Relaxed structures from a DFT study of the aqueous cleavage of the Si-O bond of Si(OH)3-OSi(OH)3 (a cluster model of SiO2) by OH⁻; no further explicit waters

They can include metastable forms and fragments. Learned potentials proposed many of the starting structures.

The reactants' complex (7 H, 8 O and 2 Si atoms, charge -1, singlet), relaxed in B3LYP-D4 in a continuum of water:
17
pbc="F F F"
O 1.235 -1.685 2.302
Si 0.177 -0.909 1.324
O -0.902 -1.998 0.723
O -0.511 0.208 2.286
O 0.907 -0.2 0.047
Si 0.415 0.341 -1.448
O 1.758 0.345 -2.419
O -0.575 -0.932 -1.906
O -0.28 1.751 -1.433
O -1.274 2.366 0.899
H 1.617 -2.518 1.988
H -1.061 -1.885 -0.237
H -0.823 1.043 1.83
H 2.229 -0.496 -2.521
H -0.818 3.163 1.207
H -1.209 -0.766 -2.619
H -0.886 2.172 -0.023

The products' complex (7 H, 8 O and 2 Si atoms, charge -1, singlet), relaxed in B3LYP-D4 in a continuum of water:
17
pbc="F F F"
O -0.139 -3.462 -0.764
Si -0.188 -1.866 -0.329
O -0.208 -1.145 -1.821
O -1.342 -1.432 0.656
O 1.276 -1.463 0.398
Si -0.147 1.804 0.558
O -0.205 1.641 -1.094
O 1.264 1.202 1.128
O -0.098 3.376 1.012
O -1.461 1.051 1.122
H -0.196 -4.113 -0.05
H -0.246 -0.169 -1.773
H -1.47 0.019 0.956
H 0.519 2.034 -1.606
H 1.403 0.243 0.939
H -0.84 3.952 0.774
H 2.077 -1.672 -0.106

An intermediate (7 H, 8 O and 2 Si atoms, charge -1, singlet), relaxed in B3LYP-D4 in a continuum of water:
17
pbc="F F F"
O -0.32 -1.665 -1.678
Si -0.456 -0.029 -1.846
O -2.025 0.391 -2.133
O 0.234 0.46 -3.258
O 0.188 0.674 -0.558
Si 0.297 0.285 1.175
O 1.493 1.472 1.346
O 0.772 -1.306 0.764
O -1.362 0.591 1.32
O 0.376 -0.05 2.908
H 0.093 -1.858 -0.801
H -2.641 0.29 -1.392
H 1.176 0.272 -3.38
H 1.719 1.868 0.493
H 0.847 -1.878 1.542
H 1.273 -0.006 3.265
H -1.663 0.492 2.234
